Relaxed structures from a DFT study of Co on Ru's site at the prismatic ⟨a⟩ edge dislocation in Ru (P63/mmc)

They can include metastable forms and reference structures, such as a clean host or a free molecule. Learned potentials proposed many of the starting structures, and made any amorphous part.

The defect in the dipole's cell (CoRu647, net moment 0.3 μB), relaxed in PBEsol with the first 420 atoms held:
648
Lattice="36.5623 0 0 1.2785 27.9945 0 0 0 8.4954" pbc="T T T"
Ru 16.396 1.511 0.001
Ru 13.59 1.647 0.001
Ru 35.95 1.571 0.001
Ru 2.203 1.706 0.001
Ru 5.069 1.844 0.001
Ru 10.767 1.772 0.001
Ru 7.897 1.909 0.001
Ru 20.654 3.629 0.001
Ru 17.89 3.741 0.001
Ru 31.65 3.666 0.001
Ru 34.426 3.784 0.001
Ru 0.657 3.914 0.001
Ru 15.121 3.865 0.001
Ru 12.313 3.998 0.001
Ru 3.474 4.056 0.001
Ru 9.509 4.143 0.001
Ru 6.395 4.243 0.001
Ru 22.066 5.915 0.001
Ru 24.777 5.869 0.001
Ru 27.488 5.876 0.001
Ru 30.207 5.932 0.001
Ru 19.352 6 0.001
Ru 32.933 6.026 0.001
Ru 16.627 6.112 0.001
Ru 35.669 6.143 0.001
Ru 13.882 6.231 0.001
Ru 1.887 6.271 0.001
Ru 4.671 6.44 0
Ru 8.126 6.424 0.002
Ru 11.076 6.373 0.001
Ru 23.445 8.224 0.001
Ru 26.122 8.202 0.002
Ru 28.802 8.229 0.001
Ru 20.774 8.295 0.001
Ru 31.477 8.304 0.001
Ru 18.115 8.397 0.001
Ru 34.137 8.417 0.001
Ru 15.479 8.521 0.001
Ru 36.764 8.554 0.001
Ru 2.775 8.739 0.001
Ru 12.884 8.674 0.001
Ru 5.314 8.927 0
Ru 10.343 8.872 0.001
Ru 7.816 8.973 0
Ru 24.787 10.545 0.002
Ru 27.44 10.544 0.001
Ru 22.142 10.601 0.001
Ru 30.089 10.6 0.002
Ru 19.509 10.702 0.001
Ru 32.725 10.705 0.001
Ru 16.89 10.828 0.001
Ru 35.343 10.842 0.001
Ru 1.378 11.002 0.001
Ru 14.286 10.968 0.001
Ru 11.699 11.111 0
Ru 3.963 11.15 0
Ru 9.12 11.232 0
Ru 6.54 11.268 0
Ru 20.863 13.015 0.002
Ru 18.256 13.143 0.001
Ru 33.964 13.14 0.001
Ru 15.657 13.281 0.001
Ru 36.562 13.297 0.001
Ru 2.6 13.446 0.001
Ru 13.059 13.422 0.001
Ru 10.453 13.534 0
Ru 5.211 13.555 0
Ru 7.834 13.588 0
Ru 17.01 15.596 0.001
Ru 1.245 15.732 0.001
Ru 14.404 15.726 0.001
Ru 3.868 15.844 0.001
Ru 11.784 15.834 0.001
Ru 6.508 15.903 0
Ru 9.151 15.898 0
Ru 15.769 18.034 0.001
Ru 2.503 18.141 0.001
Ru 13.133 18.141 0.001
Ru 5.159 18.216 0.001
Ru 7.822 18.243 0
Ru 10.483 18.217 0.001
Ru 14.523 20.439 0.001
Ru 3.776 20.514 0.001
Ru 11.845 20.524 0.001
Ru 6.469 20.566 0.001
Ru 9.158 20.57 0.001
Ru 15.982 22.708 0.001
Ru 2.343 22.786 0.001
Ru 13.249 22.813 0.001
Ru 5.077 22.868 0.001
Ru 7.804 22.904 0.001
Ru 10.526 22.884 0.001
Ru 3.651 25.136 0.001
Ru 14.694 25.067 0.001
Ru 6.417 25.216 0.001
Ru 9.171 25.229 0.001
Ru 11.925 25.176 0.001
Ru 16.175 27.292 0.001
Ru 2.173 27.36 0.001
Ru 13.38 27.418 0.001
Ru 4.981 27.483 0.001
Ru 10.567 27.534 0.001
Ru 7.786 27.562 0.001
Ru 14.957 0.839 2.125
Ru 0.827 0.902 2.125
Ru 3.659 1.037 2.125
Ru 12.157 0.965 2.125
Ru 6.496 1.134 2.125
Ru 9.307 1.102 2.125
Ru 19.245 2.928 2.125
Ru 16.472 3.05 2.125
Ru 33.07 2.978 2.125
Ru 35.86 3.106 2.125
Ru 2.108 3.243 2.125
Ru 13.678 3.187 2.125
Ru 10.872 3.315 2.124
Ru 4.968 3.399 2.125
Ru 7.934 3.515 2.124
Ru 23.413 5.112 2.125
Ru 26.134 5.093 2.125
Ru 28.861 5.13 2.125
Ru 20.689 5.183 2.125
Ru 31.595 5.213 2.125
Ru 17.957 5.288 2.125
Ru 34.339 5.323 2.125
Ru 0.541 5.446 2.125
Ru 15.217 5.404 2.125
Ru 12.43 5.527 2.125
Ru 3.346 5.568 2.125
Ru 6.318 5.638 2.125
Ru 9.603 5.611 2.124
Ru 24.779 7.427 2.125
Ru 27.469 7.432 2.125
Ru 22.092 7.472 2.125
Ru 30.161 7.484 2.125
Ru 19.414 7.556 2.125
Ru 32.845 7.577 2.125
Ru 16.748 7.666 2.125
Ru 35.508 7.695 2.125
Ru 1.57 7.84 2.125
Ru 14.112 7.795 2.125
Ru 4.108 8.04 2.125
Ru 6.596 8.019 2.122
Ru 11.534 7.96 2.124
Ru 9.025 8.075 2.125
Ru 23.453 9.779 2.125
Ru 26.115 9.755 2.125
Ru 28.778 9.782 2.125
Ru 20.803 9.855 2.125
Ru 31.433 9.858 2.125
Ru 18.169 9.961 2.125
Ru 34.069 9.974 2.125
Ru 15.552 10.085 2.125
Ru 36.681 10.11 2.125
Ru 12.957 10.219 2.124
Ru 2.706 10.267 2.124
Ru 5.28 10.43 2.124
Ru 10.38 10.374 2.124
Ru 7.823 10.495 2.124
Ru 24.786 12.099 2.125
Ru 22.152 12.162 2.125
Ru 19.533 12.269 2.125
Ru 32.691 12.267 2.125
Ru 16.926 12.399 2.125
Ru 35.298 12.409 2.125
Ru 14.328 12.541 2.125
Ru 1.331 12.571 2.125
Ru 3.927 12.704 2.124
Ru 11.735 12.678 2.124
Ru 6.529 12.803 2.124
Ru 9.135 12.777 2.124
Ru 18.28 14.714 2.125
Ru 15.679 14.852 2.125
Ru 36.534 14.86 2.125
Ru 2.579 14.997 2.124
Ru 13.073 14.981 2.124
Ru 5.198 15.096 2.124
Ru 7.83 15.126 2.124
Ru 10.457 15.081 2.124
Ru 17.046 17.167 2.125
Ru 1.212 17.295 2.125
Ru 14.427 17.294 2.125
Ru 3.847 17.399 2.124
Ru 11.796 17.395 2.124
Ru 6.497 17.454 2.124
Ru 9.149 17.451 2.124
Ru 15.822 19.598 2.125
Ru 2.46 19.695 2.125
Ru 13.163 19.7 2.124
Ru 5.136 19.769 2.124
Ru 7.815 19.795 2.124
Ru 10.493 19.772 2.124
Ru 14.585 21.995 2.125
Ru 3.73 22.066 2.125
Ru 6.45 22.121 2.124
Ru 9.16 22.127 2.124
Ru 11.872 22.081 2.124
Ru 2.289 24.333 2.125
Ru 16.049 24.255 2.125
Ru 5.052 24.422 2.124
Ru 10.537 24.442 2.125
Ru 13.284 24.367 2.125
Ru 7.796 24.463 2.124
Ru 17.544 26.485 2.125
Ru 14.748 26.611 2.125
Ru 37.363 26.559 2.125
Ru 3.606 26.682 2.125
Ru 11.949 26.733 2.125
Ru 6.4 26.777 2.125
Ru 9.174 26.795 2.124
Ru 16.396 1.511 4.249
Ru 13.59 1.647 4.249
Ru 35.95 1.571 4.249
Ru 2.203 1.706 4.249
Ru 5.069 1.844 4.248
Ru 10.767 1.772 4.249
Ru 7.897 1.909 4.248
Ru 20.654 3.629 4.249
Ru 17.89 3.741 4.249
Ru 31.65 3.666 4.249
Ru 34.426 3.784 4.249
Ru 0.657 3.914 4.249
Ru 15.121 3.864 4.249
Ru 12.313 3.998 4.249
Ru 3.474 4.056 4.248
Ru 9.509 4.143 4.249
Ru 6.395 4.243 4.249
Ru 22.066 5.915 4.249
Ru 24.777 5.869 4.249
Ru 27.488 5.876 4.249
Ru 30.207 5.932 4.249
Ru 19.352 6 4.249
Ru 32.933 6.026 4.249
Ru 16.627 6.112 4.249
Ru 35.669 6.143 4.249
Ru 13.882 6.231 4.248
Ru 1.887 6.271 4.248
Ru 4.671 6.439 4.248
Ru 8.126 6.424 4.25
Ru 11.076 6.373 4.249
Ru 23.445 8.224 4.249
Ru 26.122 8.202 4.249
Ru 28.802 8.229 4.249
Ru 20.774 8.295 4.249
Ru 31.477 8.304 4.249
Ru 18.115 8.397 4.249
Ru 34.137 8.417 4.249
Ru 15.479 8.521 4.249
Ru 36.764 8.554 4.249
Ru 2.775 8.739 4.248
Ru 12.884 8.674 4.248
Ru 5.314 8.927 4.248
Ru 10.343 8.872 4.249
Ru 7.816 8.973 4.247
Ru 24.787 10.545 4.249
Ru 27.44 10.544 4.249
Ru 22.142 10.601 4.249
Ru 30.089 10.6 4.249
Ru 19.509 10.702 4.249
Ru 32.725 10.705 4.249
Ru 16.89 10.828 4.249
Ru 35.343 10.842 4.249
Ru 1.378 11.002 4.248
Ru 14.286 10.968 4.249
Ru 11.699 11.111 4.248
Ru 3.963 11.15 4.248
Ru 9.12 11.232 4.248
Ru 6.54 11.268 4.248
Ru 20.863 13.015 4.249
Ru 18.256 13.143 4.249
Ru 33.964 13.14 4.249
Ru 15.657 13.281 4.249
Ru 36.562 13.297 4.249
Ru 2.6 13.446 4.248
Ru 13.059 13.422 4.248
Ru 10.453 13.534 4.248
Ru 5.211 13.555 4.248
Ru 7.834 13.588 4.248
Ru 17.01 15.596 4.249
Ru 1.245 15.732 4.248
Ru 14.404 15.726 4.248
Ru 3.868 15.844 4.248
Ru 11.784 15.834 4.248
Ru 6.508 15.903 4.248
Ru 9.151 15.898 4.248
Ru 15.769 18.034 4.249
Ru 2.503 18.141 4.248
Ru 13.133 18.141 4.248
Ru 5.159 18.216 4.248
Ru 7.822 18.243 4.248
Ru 10.483 18.217 4.248
Ru 14.523 20.439 4.248
Ru 3.776 20.514 4.248
Ru 11.845 20.524 4.248
Ru 6.469 20.566 4.248
Ru 9.158 20.57 4.248
Ru 15.982 22.708 4.249
Ru 2.343 22.786 4.249
Ru 13.249 22.813 4.248
Ru 5.077 22.868 4.248
Ru 7.804 22.904 4.248
Ru 10.526 22.884 4.248
Ru 3.651 25.136 4.249
Ru 14.694 25.067 4.249
Ru 6.417 25.216 4.248
Ru 9.171 25.229 4.248
Ru 11.925 25.176 4.248
Ru 16.175 27.292 4.249
Ru 2.173 27.36 4.249
Ru 13.38 27.418 4.249
Ru 4.981 27.483 4.249
Ru 10.567 27.534 4.248
Ru 7.786 27.562 4.248
Ru 14.957 0.839 6.372
Ru 0.827 0.902 6.372
Ru 3.659 1.037 6.372
Ru 12.157 0.965 6.373
Ru 6.496 1.134 6.372
Ru 9.307 1.102 6.372
Ru 19.245 2.928 6.373
Ru 16.472 3.05 6.373
Ru 33.07 2.978 6.373
Ru 35.86 3.106 6.372
Ru 2.108 3.243 6.372
Ru 13.678 3.187 6.373
Ru 10.872 3.315 6.372
Ru 4.968 3.399 6.372
Ru 7.934 3.515 6.372
Ru 23.413 5.112 6.373
Ru 26.134 5.093 6.373
Ru 28.861 5.13 6.373
Ru 20.689 5.183 6.373
Ru 31.595 5.213 6.373
Ru 17.957 5.288 6.373
Ru 34.339 5.323 6.372
Ru 0.541 5.446 6.372
Ru 15.217 5.404 6.373
Ru 12.43 5.527 6.373
Ru 3.346 5.568 6.373
Ru 6.318 5.638 6.373
Ru 9.602 5.611 6.372
Ru 24.779 7.427 6.373
Ru 27.469 7.432 6.373
Ru 22.092 7.472 6.373
Ru 30.161 7.484 6.373
Ru 19.414 7.556 6.373
Ru 32.845 7.577 6.372
Ru 16.748 7.666 6.373
Ru 35.508 7.695 6.373
Ru 1.57 7.84 6.373
Ru 14.112 7.795 6.372
Ru 4.108 8.04 6.372
Ru 6.596 8.019 6.37
Ru 11.534 7.96 6.372
Ru 9.025 8.075 6.372
Ru 23.453 9.779 6.373
Ru 26.115 9.755 6.373
Ru 28.778 9.782 6.373
Ru 20.803 9.855 6.373
Ru 31.433 9.858 6.373
Ru 18.169 9.961 6.373
Ru 34.069 9.974 6.373
Ru 15.552 10.085 6.372
Ru 36.681 10.11 6.372
Ru 12.957 10.219 6.372
Ru 2.706 10.267 6.372
Ru 5.28 10.43 6.371
Ru 10.38 10.374 6.372
Ru 7.823 10.495 6.371
Ru 24.786 12.099 6.373
Ru 22.152 12.162 6.373
Ru 19.533 12.269 6.373
Ru 32.691 12.267 6.373
Ru 16.926 12.399 6.372
Ru 35.298 12.409 6.372
Ru 14.328 12.541 6.372
Ru 1.331 12.571 6.372
Ru 3.927 12.704 6.372
Ru 11.735 12.678 6.372
Ru 6.529 12.803 6.371
Ru 9.135 12.777 6.371
Ru 18.28 14.714 6.372
Ru 15.679 14.852 6.372
Ru 36.534 14.86 6.372
Ru 2.579 14.997 6.372
Ru 13.073 14.981 6.372
Ru 5.198 15.096 6.371
Ru 7.83 15.126 6.372
Ru 10.457 15.081 6.371
Ru 17.046 17.167 6.372
Ru 1.212 17.295 6.372
Ru 14.427 17.294 6.372
Ru 3.847 17.399 6.372
Ru 11.796 17.395 6.372
Ru 6.497 17.454 6.372
Ru 9.149 17.451 6.372
Ru 15.822 19.598 6.372
Ru 2.46 19.695 6.372
Ru 13.163 19.7 6.372
Ru 5.136 19.769 6.372
Ru 7.815 19.795 6.372
Ru 10.493 19.772 6.372
Ru 14.585 21.995 6.372
Ru 3.73 22.066 6.372
Ru 6.45 22.121 6.372
Ru 9.16 22.127 6.372
Ru 11.872 22.081 6.372
Ru 2.289 24.333 6.372
Ru 16.049 24.255 6.372
Ru 5.052 24.422 6.372
Ru 10.537 24.442 6.372
Ru 13.284 24.367 6.372
Ru 7.796 24.463 6.372
Ru 17.544 26.485 6.372
Ru 14.748 26.611 6.372
Ru 37.363 26.559 6.372
Ru 3.606 26.682 6.372
Ru 11.949 26.733 6.372
Ru 6.4 26.777 6.372
Ru 9.174 26.795 6.372
Ru 24.766 1.205 0.001
Ru 27.539 1.222 0.001
Ru 21.984 1.266 0.001
Ru 30.336 1.316 0.001
Ru 19.193 1.382 0.001
Ru 33.135 1.436 0.001
Ru 26.142 3.535 0.001
Ru 23.401 3.554 0.001
Ru 28.888 3.576 0.001
Ru 23.48 12.919 0.001
Ru 26.106 12.876 0.001
Ru 28.737 12.906 0.001
Ru 31.356 13.002 0.001
Ru 24.807 15.231 0.001
Ru 27.407 15.206 0.001
Ru 22.205 15.321 0.001
Ru 30.008 15.295 0.001
Ru 32.606 15.427 0.001
Ru 19.61 15.453 0.001
Ru 35.2 15.588 0.001
Ru 26.123 17.542 0.001
Ru 23.564 17.628 0.001
Ru 28.658 17.581 0.001
Ru 31.23 17.727 0.001
Ru 20.983 17.773 0.001
Ru 18.387 17.909 0.001
Ru 33.819 17.886 0.001
Ru 36.43 18.025 0.001
Ru 24.927 19.93 0.001
Ru 22.412 20.037 0.002
Ru 29.834 19.959 0.002
Ru 27.366 20.07 0
Ru 19.828 20.2 0.001
Ru 32.37 20.151 0.001
Ru 17.189 20.328 0.001
Ru 34.991 20.303 0.001
Ru 1.092 20.423 0.001
Ru 24.302 22.378 0.002
Ru 30.583 22.419 0.001
Ru 21.513 22.47 0.001
Co 27.603 22.482 0.002
Ru 18.722 22.589 0.001
Ru 33.374 22.551 0.001
Ru 36.156 22.674 0.001
Ru 25.983 24.487 0.002
Ru 28.98 24.591 0.002
Ru 23.079 24.681 0.002
Ru 31.808 24.748 0.002
Ru 20.26 24.806 0.001
Ru 17.469 24.944 0.001
Ru 34.638 24.888 0.001
Ru 37.427 25.02 0.001
Ru 24.628 26.891 0.002
Ru 27.441 26.862 0.001
Ru 21.786 27.026 0.001
Ru 30.275 26.959 0.002
Ru 33.103 27.088 0.001
Ru 18.982 27.156 0.001
Ru 35.92 27.226 0.001
Ru 26.004 21.628 1.935
Ru 26.154 0.44 2.124
Ru 23.367 0.465 2.123
Ru 28.958 0.515 2.125
Ru 20.561 0.574 2.126
Ru 31.763 0.633 2.125
Ru 17.764 0.703 2.125
Ru 34.577 0.769 2.125
Ru 22.013 2.822 2.125
Ru 24.768 2.769 2.125
Ru 27.522 2.784 2.125
Ru 30.289 2.862 2.125
Ru 27.429 12.098 2.125
Ru 30.067 12.156 2.125
Ru 26.103 14.415 2.125
Ru 28.724 14.448 2.125
Ru 23.488 14.468 2.124
Ru 20.879 14.574 2.125
Ru 31.336 14.551 2.125
Ru 33.937 14.699 2.125
Ru 27.398 16.746 2.123
Ru 24.824 16.775 2.124
Ru 29.976 16.844 2.124
Ru 22.243 16.888 2.124
Ru 19.652 17.025 2.124
Ru 32.559 16.997 2.125
Ru 35.158 17.154 2.125
Ru 23.599 19.124 2.132
Ru 26.128 19.064 2.135
Ru 28.635 19.069 2.137
Ru 31.173 19.244 2.127
Ru 21.053 19.317 2.122
Ru 33.74 19.44 2.124
Ru 18.458 19.473 2.124
Ru 36.364 19.583 2.125
Ru 22.838 21.606 2.141
Ru 29.086 21.593 2.07
Ru 32.042 21.71 2.132
Ru 20.065 21.765 2.124
Ru 17.31 21.882 2.125
Ru 34.814 21.856 2.124
Ru 1.002 21.973 2.125
Ru 24.454 23.825 2.127
Ru 27.539 23.797 2.11
Ru 30.442 23.913 2.129
Ru 21.629 23.996 2.129
Ru 18.821 24.129 2.124
Ru 33.271 24.081 2.127
Ru 36.07 24.213 2.125
Ru 26.023 26.107 2.123
Ru 23.185 26.214 2.128
Ru 28.878 26.158 2.126
Ru 20.349 26.346 2.125
Ru 31.719 26.283 2.127
Ru 34.547 26.422 2.125
Ru 24.765 1.205 4.249
Ru 27.539 1.224 4.249
Ru 21.985 1.267 4.249
Ru 30.335 1.316 4.249
Ru 19.194 1.381 4.249
Ru 33.134 1.436 4.249
Ru 26.142 3.536 4.249
Ru 23.4 3.554 4.249
Ru 28.888 3.576 4.249
Ru 23.48 12.919 4.249
Ru 26.106 12.874 4.249
Ru 28.737 12.906 4.249
Ru 31.357 13.001 4.249
Ru 24.805 15.226 4.249
Ru 27.407 15.207 4.249
Ru 22.204 15.322 4.249
Ru 30.011 15.291 4.249
Ru 32.607 15.428 4.249
Ru 19.61 15.451 4.249
Ru 35.201 15.587 4.249
Ru 26.118 17.531 4.249
Ru 23.561 17.617 4.249
Ru 28.663 17.56 4.249
Ru 31.232 17.726 4.249
Ru 20.98 17.775 4.249
Ru 18.385 17.909 4.249
Ru 33.819 17.888 4.249
Ru 36.431 18.025 4.249
Ru 22.39 20.018 4.249
Ru 24.906 19.972 4.248
Ru 27.37 19.984 4.249
Ru 29.839 19.979 4.248
Ru 32.377 20.146 4.249
Ru 19.825 20.197 4.249
Ru 17.189 20.328 4.249
Ru 34.992 20.302 4.249
Ru 1.092 20.423 4.249
Ru 24.438 22.366 4.25
Ru 27.507 22.396 4.25
Ru 30.532 22.413 4.249
Ru 21.501 22.467 4.249
Ru 18.728 22.589 4.249
Ru 33.383 22.551 4.249
Ru 36.153 22.674 4.249
Ru 25.991 24.529 4.25
Ru 28.96 24.59 4.249
Ru 23.099 24.657 4.249
Ru 31.804 24.74 4.25
Ru 20.258 24.809 4.249
Ru 17.47 24.943 4.249
Ru 34.638 24.89 4.249
Ru 37.427 25.019 4.249
Ru 24.626 26.905 4.249
Ru 27.439 26.874 4.249
Ru 21.791 27.02 4.249
Ru 30.273 26.959 4.249
Ru 33.103 27.086 4.249
Ru 18.981 27.157 4.249
Ru 35.92 27.226 4.249
Ru 26.154 0.44 6.375
Ru 23.367 0.465 6.375
Ru 28.958 0.515 6.373
Ru 20.561 0.574 6.372
Ru 31.763 0.633 6.372
Ru 17.765 0.703 6.372
Ru 34.576 0.769 6.373
Ru 22.013 2.822 6.373
Ru 24.768 2.769 6.373
Ru 27.522 2.784 6.373
Ru 30.289 2.862 6.373
Ru 27.429 12.098 6.373
Ru 30.067 12.156 6.373
Ru 26.103 14.415 6.373
Ru 28.724 14.448 6.373
Ru 23.488 14.468 6.374
Ru 20.88 14.574 6.373
Ru 31.336 14.551 6.373
Ru 33.937 14.7 6.373
Ru 27.398 16.746 6.375
Ru 24.824 16.775 6.373
Ru 29.976 16.844 6.374
Ru 22.243 16.888 6.374
Ru 19.652 17.025 6.373
Ru 32.559 16.997 6.373
Ru 35.158 17.154 6.373
Ru 23.599 19.124 6.365
Ru 26.128 19.064 6.362
Ru 28.636 19.069 6.36
Ru 31.173 19.244 6.372
Ru 21.053 19.318 6.376
Ru 33.74 19.44 6.374
Ru 18.458 19.473 6.374
Ru 36.364 19.583 6.373
Ru 22.837 21.606 6.356
Ru 29.085 21.594 6.433
Ru 32.042 21.71 6.367
Ru 20.065 21.765 6.374
Ru 17.31 21.882 6.372
Ru 34.814 21.857 6.374
Ru 1.002 21.973 6.372
Ru 24.454 23.825 6.37
Ru 27.539 23.797 6.388
Ru 30.442 23.913 6.37
Ru 21.629 23.996 6.368
Ru 18.821 24.129 6.373
Ru 33.271 24.081 6.372
Ru 36.07 24.213 6.373
Ru 26.023 26.107 6.376
Ru 23.185 26.214 6.369
Ru 28.879 26.159 6.373
Ru 20.349 26.346 6.372
Ru 31.719 26.283 6.372
Ru 34.547 26.422 6.373
Ru 26.008 21.629 6.564
